Relaxed point defects in Ta4NbC4 (I4/m)

Each is one defect in a periodic cell, named by the atoms that it adds and removes. Nearby atoms may have rearranged, and its site needn't be the most stable one. Unless it was free, the lattice is the bulk crystal's, which may come from another functional.

V in place of one Ta atom (C32Nb8Ta31V), relaxed in r2SCAN:
72
Lattice="-6.9928 6.9928 0 6.9928 0 8.9498 13.9856 13.9856 17.8996" pbc="T T T"
C -1.379 4.186 2.234
Ta -4.846 7.77 2.22
Ta 1.353 2.74 4.474
C 0.694 4.884 4.469
C -2.105 6.306 4.473
Ta -2.737 8.34 4.471
C 4.19 1.388 6.712
Nb 3.501 3.495 6.716
Ta 0.762 4.845 6.716
C 2.809 5.611 6.717
Ta 2.147 7.77 6.732
Ta -0.746 9.147 6.726
C -1.379 11.178 6.718
C 6.323 2.118 8.951
Ta 5.671 4.252 8.951
Ta 2.732 5.674 8.951
C 4.885 6.309 8.951
Nb 0.007 7.011 8.951
C 2.102 7.733 8.951
Ta 4.255 8.339 8.951
V 1.26 9.692 8.951
C 0.711 11.837 8.951
C 8.387 2.809 11.14
Ta 7.763 4.82 11.17
Ta 4.838 6.235 11.186
C 4.185 8.385 11.182
Ta 6.239 9.147 11.189
Nb 3.496 10.489 11.178
C 5.609 11.18 11.19
C 2.811 12.598 11.182
Ta 2.157 14.743 11.19
Ta 9.734 5.649 13.423
Nb 6.998 6.997 13.43
C 9.108 7.684 13.431
C 6.31 9.105 13.43
Ta 8.345 9.733 13.428
Ta 5.658 11.25 13.43
C 7.687 11.877 13.433
C 4.887 13.299 13.429
Ta 4.256 15.333 13.431
Ta 11.831 6.235 15.666
C 11.178 8.385 15.67
C 8.387 9.802 15.712
Nb 10.489 10.489 15.674
Ta 7.763 11.813 15.682
C 9.803 12.598 15.67
Ta 9.149 14.743 15.662
Ta 6.239 16.14 15.663
C 5.609 18.173 15.662
Nb 13.987 6.996 17.901
C 13.305 9.1 17.901
Ta 12.641 11.247 17.901
Ta 9.728 12.646 17.901
C 11.884 13.3 17.901
C 9.11 14.675 17.901
Ta 11.258 15.335 17.901
Ta 8.346 16.726 17.901
C 7.685 18.876 17.901
C 15.375 9.802 20.144
Ta 14.747 11.838 20.136
Ta 11.836 13.23 20.139
C 11.183 15.373 20.14
Ta 13.239 16.14 20.126
Nb 10.494 17.48 20.136
C 9.802 19.597 20.135
Ta 16.726 12.641 22.378
Nb 13.991 13.99 22.372
C 16.1 14.676 22.37
C 13.302 16.098 22.372
Ta 12.651 18.243 22.372
Ta 18.829 13.229 24.613
C 15.375 16.795 24.608

V in place of one Nb atom (C32Nb7Ta32V, net moment 1.2 μB), relaxed in r2SCAN:
72
Lattice="-6.9928 6.9928 0 6.9928 0 8.9498 13.9856 13.9856 17.8996" pbc="T T T"
C -1.381 4.184 2.237
Ta -4.837 7.753 2.236
Ta 1.348 2.742 4.479
C 0.692 4.885 4.476
C -2.107 6.306 4.476
Nb 0.003 6.995 4.486
Ta -2.737 8.339 4.474
C 4.194 1.387 6.716
Nb 3.5 3.498 6.72
Ta 0.761 4.843 6.716
C 2.806 5.609 6.716
Ta 2.155 7.753 6.716
Ta -0.755 9.147 6.716
C -1.381 11.177 6.715
C 6.328 2.049 8.951
Ta 5.66 4.257 8.951
Ta 2.712 5.664 8.951
C 4.884 6.298 8.951
V 0.004 6.995 8.951
C 2.051 7.662 8.951
Ta 4.259 8.331 8.951
Ta 1.335 9.703 8.951
C 0.701 11.875 8.951
C 8.382 2.804 11.186
Ta 7.758 4.838 11.188
Ta 4.84 6.234 11.188
C 4.186 8.38 11.187
Ta 6.235 9.151 11.188
Nb 3.5 10.491 11.183
C 5.611 11.185 11.186
C 2.814 12.603 11.187
Ta 2.16 14.749 11.188
Ta 9.736 5.65 13.424
C 9.106 7.683 13.425
C 6.308 9.105 13.425
Ta 8.341 9.735 13.423
Ta 5.652 11.247 13.428
C 7.685 11.877 13.427
C 4.886 13.299 13.427
Ta 4.256 15.332 13.428
Ta 11.832 6.234 15.664
C 11.179 8.38 15.665
C 8.382 9.797 15.666
Nb 10.493 10.491 15.669
Ta 7.758 11.831 15.664
C 9.807 12.603 15.665
Ta 9.153 14.749 15.664
Ta 6.235 16.144 15.664
C 5.611 18.178 15.666
C 13.292 9.107 17.901
Ta 12.658 11.279 17.901
Ta 9.734 12.651 17.901
C 11.942 13.32 17.901
Nb 6.996 13.987 17.901
C 9.108 14.685 17.901
Ta 11.28 15.319 17.901
Ta 8.333 16.725 17.901
C 7.664 18.933 17.901
C 15.374 9.805 20.137
Ta 14.747 11.836 20.136
Ta 11.837 13.23 20.135
C 11.187 15.373 20.136
Ta 13.231 16.139 20.136
Nb 10.493 17.484 20.132
C 9.799 19.595 20.136
Ta 16.729 12.643 22.378
Nb 13.989 13.988 22.366
C 16.099 14.676 22.376
C 13.3 16.098 22.376
Ta 12.644 18.24 22.373
Ta 18.83 13.229 24.616
C 15.374 16.798 24.615

V in place of one C atom (C31Nb8Ta32V), relaxed in r2SCAN:
72
Lattice="-6.9928 6.9928 0 6.9928 0 8.9498 13.9856 13.9856 17.8996" pbc="T T T"
C -1.401 4.178 2.251
Ta -4.844 7.731 2.258
Ta 1.329 2.684 4.513
C -2.11 6.296 4.457
Nb -0.002 6.982 4.481
Ta -2.747 8.322 4.48
C 0.678 4.862 4.551
C 4.182 1.376 6.715
Nb 3.49 3.472 6.733
Ta 0.773 4.82 6.716
C 2.8 5.597 6.708
Ta 2.143 7.744 6.698
Ta -0.756 9.174 6.726
C -1.386 11.195 6.718
Ta 2.746 5.681 8.949
C 4.813 6.337 8.94
C 6.279 2.134 8.955
Ta 5.706 4.296 8.956
Nb 0.024 7.02 8.971
C 2.099 7.708 8.953
Ta 4.168 8.426 8.957
Ta 1.346 9.723 8.959
V 1.137 12.648 9.184
C 2.747 12.573 11.087
Ta 2.11 14.715 11.14
C 8.366 2.756 11.229
Ta 4.838 6.231 11.176
C 4.171 8.373 11.196
Ta 6.203 9.173 11.203
Nb 3.481 10.479 11.22
C 5.623 11.193 11.206
Ta 7.713 4.729 11.408
Ta 9.731 5.637 13.423
C 9.092 7.662 13.41
C 6.291 9.088 13.434
Ta 8.319 9.702 13.41
Ta 5.639 11.245 13.426
C 7.68 11.859 13.426
C 4.873 13.284 13.416
Nb 6.99 13.959 13.426
Ta 4.233 15.308 13.412
Ta 11.802 6.225 15.649
C 11.158 8.365 15.644
C 8.38 9.788 15.645
Nb 10.5 10.457 15.568
Ta 7.781 11.82 15.607
C 9.85 12.578 15.624
Ta 6.214 16.138 15.634
Ta 9.128 14.704 15.72
C 5.634 18.18 15.653
Nb 13.732 7.237 17.761
Ta 10.212 12.131 17.788
C 13.249 9.238 17.913
Ta 12.717 11.27 17.896
C 11.965 13.351 17.887
C 9.058 14.597 17.903
Ta 11.218 15.333 17.892
Ta 8.332 16.755 17.9
C 7.722 18.901 17.91
C 15.358 9.782 20.132
Ta 14.758 11.822 20.147
Ta 11.803 13.228 20.131
C 11.145 15.352 20.127
Ta 13.206 16.125 20.134
Nb 10.477 17.459 20.124
C 9.814 19.575 20.136
Ta 16.741 12.626 22.364
C 16.093 14.65 22.389
C 13.282 16.064 22.374
Ta 12.615 18.22 22.39
Ta 18.854 13.257 24.584
C 15.371 16.768 24.619
